Relaxed structures: LaSi on GaSb(001)

The contact is strained to fit the semiconductor's face, in one or more orientations, and the learned potential PET-MAD chose the terminations. DFT then relaxed each cell, with the semiconductor's middle held.

A periodic cell with two interfaces (Ga32La33Sb35Si24), relaxed in r2SCAN:
124
Lattice="4.3361 4.3361 0 -8.6722 8.6722 0 -0.7065 4.4637 46.2156" pbc="T T T"
Ga -2.168 6.504 0.766
Ga 2.168 6.504 0.766
Ga -6.504 10.84 0.766
Ga -2.168 10.84 0.766
Sb -2.168 4.336 2.3
Sb 2.168 4.336 2.3
Sb -6.504 8.672 2.3
Sb -2.168 8.672 2.3
Ga 0 4.336 3.833
Ga -4.336 8.672 3.833
Ga 0 8.672 3.833
Ga -4.336 13.008 3.833
Sb 0 2.168 5.366
Sb -4.336 6.504 5.366
Sb 0 6.504 5.366
Sb -4.336 10.84 5.366
Ga -2.169 10.909 6.841
Ga -2.186 6.422 6.896
Ga 2.165 6.521 6.907
Ga -6.479 10.771 6.906
Sb -2.239 8.718 8.351
Sb 2.424 4.304 8.482
Sb -6.418 8.629 8.539
Sb -2.131 4.295 8.617
Ga -4.497 5.435 9.747
La -0.067 6.504 9.846
La 0.201 2.06 9.955
Ga -4.383 7.855 10.166
La -3.908 10.828 10.428
Ga 1.994 4.267 11.15
Sb 2.139 6.817 12.06
Ga -6.465 8.386 12.117
Sb -1.271 8.878 12.056
Sb -6.083 10.872 12.877
La -3.516 6.971 13.17
La -0.009 4.331 13.506
La -4.755 13.663 14.06
La -2.57 10.7 14.494
La 0.444 7.803 14.585
Si -1.791 5.691 15.603
Si -4.658 8.438 15.678
Si -7.544 11.387 15.836
Si -1.256 3.094 16.242
Si -4.243 6.066 16.235
Si -7.036 8.944 16.299
La 0.918 5.344 17.421
La -2.043 8.255 17.426
La -4.888 11.148 17.453
La -2.751 4.6 18.615
La -5.639 7.504 18.677
La -8.504 10.399 18.709
Si -0.605 6.762 19.861
Si -3.49 9.651 19.873
Si -6.371 12.551 19.86
Si 1.851 6.349 20.418
Si -1.027 9.204 20.417
Si -3.91 12.108 20.441
La -3.201 7.039 21.642
La -0.309 4.168 21.654
La -6.087 9.947 21.668
La 0.415 7.77 22.849
La -2.477 10.643 22.862
La -5.372 13.568 22.858
Si -1.731 5.632 24.086
Si -4.636 8.488 24.088
Si -7.53 11.417 24.093
Si 3.013 7.51 24.644
Si 0.136 10.361 24.637
Si -2.762 13.268 24.614
La -4.925 11.105 25.84
La 0.865 5.377 25.878
La -2.006 8.218 25.877
La -1.328 11.796 27.035
La -4.191 14.728 27.047
La 1.609 8.992 27.106
Si -3.473 9.581 28.25
Si -6.389 12.638 28.274
Si -0.518 6.822 28.367
Si -3.967 12.079 28.817
Si 1.936 6.411 28.939
Si -1 9.246 28.948
La -6.18 9.893 29.767
La -0.268 4.245 30.051
La -3.131 7 30.072
La -2.716 10.569 31.17
La -5.35 13.49 31.191
La 0.489 7.777 31.426
Sb -4.888 8.421 32.303
Sb -7.472 11.286 32.459
Sb -1.552 5.633 32.829
Ga 1.124 5.243 33.405
Sb -0.784 10.177 33.614
Ga -5.524 10.324 34.048
Ga -3.174 10.946 34.755
Ga -2.94 6.469 34.989
La -5.113 15.465 34.986
Sb -7.217 13.129 36.145
Sb -2.757 13.232 36.059
Sb -2.866 8.77 36.302
Sb 1.402 8.606 36.385
Ga -4.984 13.14 37.701
Ga -0.687 4.539 37.799
Ga -5.063 8.767 37.784
Ga -0.729 8.794 37.877
Sb -5.036 10.975 39.28
Sb -5.021 15.316 39.29
Sb -0.715 6.637 39.371
Sb -0.721 10.976 39.35
Ga -2.875 6.632 40.85
Ga 1.461 6.632 40.85
Ga -7.211 10.968 40.85
Ga -2.875 10.968 40.85
Sb -2.875 8.8 42.383
Sb 1.461 8.8 42.383
Sb -7.211 13.136 42.383
Sb -2.875 13.136 42.383
Ga -0.707 4.464 43.916
Ga -5.043 8.8 43.916
Ga -0.707 8.8 43.916
Ga -5.043 13.136 43.916
Sb -0.707 6.632 45.449
Sb -5.043 10.968 45.449
Sb -0.707 10.968 45.449
Sb -5.043 15.304 45.449
